Relaxed structures from a DFT study of these cases:
- Ag (Fm-3m)
- pseudomorphic Ag on Al(100)

They can include metastable forms and reference structures, such as a clean host or a free molecule. Learned potentials proposed many of the starting structures, and made any amorphous part.

A clean slab (Al9), relaxed in r2SCAN+rVV10 with the first 2 atoms held:
9
Lattice="2.821 0 0 0 2.821 0 0 0 38" pbc="T T F"
Al 0 0 2
Al 1.411 1.411 3.995
Al 0 0 5.994
Al 1.411 1.411 7.981
Al 0 0 9.974
Al 1.411 1.411 11.965
Al 0 0 13.951
Al 1.411 1.411 15.949
Al 0 0 17.968

Whole layers (AgAl9), relaxed in r2SCAN+rVV10 with the first 2 atoms held:
10
Lattice="2.821 0 0 0 2.821 0 0 0 38" pbc="T T F"
Al 0 0 2
Al 1.411 1.411 3.995
Al 0 0 5.991
Al 1.411 1.411 7.976
Al 0 0 9.968
Al 1.411 1.411 11.961
Al 0 0 13.949
Al 1.411 1.411 15.954
Al 0 0 17.935
Ag 1.411 1.411 19.833

A clean slab (Al9), relaxed in PBEsol with the first 2 atoms held:
9
Lattice="2.8386 0 0 0 2.8386 0 0 0 38.2364" pbc="T T F"
Al 0 0 2.012
Al 1.419 1.419 4.02
Al 0 0 6.026
Al 1.419 1.419 8.024
Al 0 0 10.025
Al 1.419 1.419 12.025
Al 0 0 14.021
Al 1.419 1.419 16.027
Al 0 0 18.062

Whole layers (AgAl9), relaxed in PBEsol with the first 2 atoms held:
10
Lattice="2.8386 0 0 0 2.8386 0 0 0 38.2364" pbc="T T F"
Al 0 0 2.012
Al 1.419 1.419 4.02
Al 0 0 6.025
Al 1.419 1.419 8.021
Al 0 0 10.023
Al 1.419 1.419 12.025
Al 0 0 14.024
Al 1.419 1.419 16.036
Al 0 0 18.033
Ag 1.419 1.419 19.885

A clean slab (Al9), relaxed in rev-vdW-DF2 with the first 2 atoms held:
9
Lattice="2.8594 0 0 0 2.8594 0 0 0 38.5172" pbc="T T F"
Al 0 0 2.027
Al 1.43 1.43 4.049
Al 0 0 6.069
Al 1.43 1.43 8.08
Al 0 0 10.093
Al 1.43 1.43 12.104
Al 0 0 14.113
Al 1.43 1.43 16.131
Al 0 0 18.196

Whole layers (AgAl9), relaxed in rev-vdW-DF2 with the first 2 atoms held:
10
Lattice="2.8594 0 0 0 2.8594 0 0 0 38.5172" pbc="T T F"
Al 0 0 2.027
Al 1.43 1.43 4.049
Al 0 0 6.067
Al 1.43 1.43 8.076
Al 0 0 10.089
Al 1.43 1.43 12.104
Al 0 0 14.114
Al 1.43 1.43 16.137
Al 0 0 18.142
Ag 1.43 1.43 20.039

A clean slab (Al9), relaxed in RPBE with the first 2 atoms held:
9
Lattice="2.8748 0 0 0 2.8748 0 0 0 38.725" pbc="T T F"
Al 0 0 2.038
Al 1.437 1.437 4.071
Al 0 0 6.101
Al 1.437 1.437 8.123
Al 0 0 10.146
Al 1.437 1.437 12.168
Al 0 0 14.188
Al 1.437 1.437 16.218
Al 0 0 18.281

Whole layers (AgAl9), relaxed in RPBE with the first 2 atoms held:
10
Lattice="2.8748 0 0 0 2.8748 0 0 0 38.725" pbc="T T F"
Al 0 0 2.038
Al 1.437 1.437 4.071
Al 0 0 6.101
Al 1.437 1.437 8.122
Al 0 0 10.147
Al 1.437 1.437 12.174
Al 0 0 14.196
Al 1.437 1.437 16.23
Al 0 0 18.246
Ag 1.437 1.437 20.203

Whole layers (Ag2Al9), relaxed in r2SCAN+rVV10 with the first 2 atoms held:
11
Lattice="2.821 0 0 0 2.821 0 0 0 38" pbc="T T F"
Al 0 0 2
Al 1.411 1.411 3.995
Al 0 0 6.002
Al 1.411 1.411 7.996
Al 0 0 9.998
Al 1.411 1.411 12.004
Al 0 0 13.995
Al 1.411 1.411 15.997
Al 0 0 17.996
Ag 1.411 1.411 19.966
Ag 0 0 22.084

Whole layers (Ag2Al9), relaxed in PBEsol with the first 2 atoms held:
11
Lattice="2.8386 0 0 0 2.8386 0 0 0 38.2364" pbc="T T F"
Al 0 0 2.012
Al 1.419 1.419 4.02
Al 0 0 6.035
Al 1.419 1.419 8.041
Al 0 0 10.053
Al 1.419 1.419 12.068
Al 2.838 2.838 14.068
Al 1.419 1.419 16.079
Al 2.838 2.838 18.094
Ag 1.419 1.419 20.012
Ag 2.838 2.838 22.071

Whole layers (Ag2Al9), relaxed in rev-vdW-DF2 with the first 2 atoms held:
11
Lattice="2.8594 0 0 0 2.8594 0 0 0 38.5172" pbc="T T F"
Al 0 0 2.027
Al 1.43 1.43 4.049
Al 0 0 6.079
Al 1.43 1.43 8.098
Al 0 0 10.121
Al 1.43 1.43 12.149
Al 0 0 14.162
Al 1.43 1.43 16.183
Al 0 0 18.205
Ag 1.43 1.43 20.159
Ag 0 0 22.276

Whole layers (Ag2Al9), relaxed in RPBE with the first 2 atoms held:
11
Lattice="2.8748 0 0 0 2.8748 0 0 0 38.725" pbc="T T F"
Al 0 0 2.038
Al 1.437 1.437 4.071
Al 0 0 6.112
Al 1.437 1.437 8.142
Al 0 0 10.177
Al 1.437 1.437 12.216
Al 0 0 14.242
Al 1.437 1.437 16.274
Al 0 0 18.304
Ag 1.437 1.437 20.316
Ag 0 0 22.532

Whole layers (Ag3Al9), relaxed in r2SCAN+rVV10 with the first 2 atoms held:
12
Lattice="2.821 0 0 0 2.821 0 0 0 38" pbc="T T F"
Al 0 0 2
Al 1.411 1.411 3.995
Al 0 0 5.997
Al 1.411 1.411 7.986
Al 0 0 9.986
Al 1.411 1.411 11.987
Al 0 0 13.972
Al 1.411 1.411 15.972
Al 0 0 17.969
Ag 1.411 1.411 19.916
Ag 0 0 22.061
Ag 1.41 1.41 24.129

Whole layers (Ag3Al9), relaxed in PBEsol with the first 2 atoms held:
12
Lattice="2.8386 0 0 0 2.8386 0 0 0 38.2364" pbc="T T F"
Al 0 0 2.012
Al 1.419 1.419 4.02
Al 2.838 2.838 6.029
Al 1.419 1.419 8.029
Al 2.838 2.838 10.037
Al 1.418 1.418 12.044
Al 2.837 2.837 14.037
Al 1.417 1.417 16.044
Al 2.836 2.836 18.055
Ag 1.417 1.417 19.953
Ag 2.836 2.836 22.056
Ag 1.417 1.417 24.069

Whole layers (Ag3Al9), relaxed in rev-vdW-DF2 with the first 2 atoms held:
12
Lattice="2.8594 0 0 0 2.8594 0 0 0 38.5172" pbc="T T F"
Al 0 0 2.027
Al 1.43 1.43 4.049
Al 0 0 6.076
Al 1.43 1.43 8.091
Al 0 0 10.114
Al 1.43 1.43 12.136
Al 0 0 14.144
Al 1.43 1.43 16.165
Al 0 0 18.183
Ag 1.43 1.43 20.119
Ag 0 0 22.263
Ag 1.43 1.43 24.331

Whole layers (Ag3Al9), relaxed in RPBE with the first 2 atoms held:
12
Lattice="2.8748 0 0 0 2.8748 0 0 0 38.725" pbc="T T F"
Al 0 0 2.038
Al 1.437 1.437 4.071
Al 0 0 6.11
Al 1.437 1.437 8.139
Al 0 0 10.175
Al 1.437 1.437 12.211
Al 0 0 14.233
Al 1.437 1.437 16.266
Al 0 0 18.297
Ag 1.437 1.437 20.294
Ag 0 0 22.535
Ag 1.437 1.437 24.697

Whole layers (AgAl9), relaxed in r2SCAN+rVV10 with the first 2 atoms held:
10
Lattice="2.821 0 0 0 2.821 0 0 0 38" pbc="T T F"
Al 0 0 2
Al 1.411 1.411 3.995
Al 0 0 5.987
Al 1.411 1.411 7.973
Al 0 0 9.968
Al 1.411 1.411 11.952
Al 0 0 13.941
Al 1.411 1.411 15.939
Ag 0 0 17.91
Al 1.411 1.411 20.034

Whole layers (AgAl9), relaxed in PBEsol with the first 2 atoms held:
10
Lattice="2.8386 0 0 0 2.8386 0 0 0 38.2364" pbc="T T F"
Al 0 0 2.012
Al 1.419 1.419 4.02
Al 0 0 6.017
Al 1.419 1.419 8.01
Al 0 0 10.009
Al 1.419 1.419 11.997
Al 0 0 13.994
Al 1.419 1.419 16.002
Ag 0 0 17.931
Al 1.419 1.419 20.009

Whole layers (AgAl9), relaxed in rev-vdW-DF2 with the first 2 atoms held:
10
Lattice="2.8594 0 0 0 2.8594 0 0 0 38.5172" pbc="T T F"
Al 0 0 2.027
Al 1.43 1.43 4.049
Al 0 0 6.061
Al 1.43 1.43 8.067
Al 0 0 10.079
Al 1.43 1.43 12.08
Al 0 0 14.088
Al 1.43 1.43 16.106
Ag 0 0 18.073
Al 1.43 1.43 20.213

Whole layers (AgAl9), relaxed in RPBE with the first 2 atoms held:
10
Lattice="2.8748 0 0 0 2.8748 0 0 0 38.725" pbc="T T F"
Al 0 0 2.038
Al 1.437 1.437 4.071
Al 0 0 6.095
Al 1.437 1.437 8.112
Al 0 0 10.136
Al 1.437 1.437 12.148
Al 0 0 14.168
Al 1.437 1.437 16.194
Ag 0 0 18.216
Al 1.437 1.437 20.408
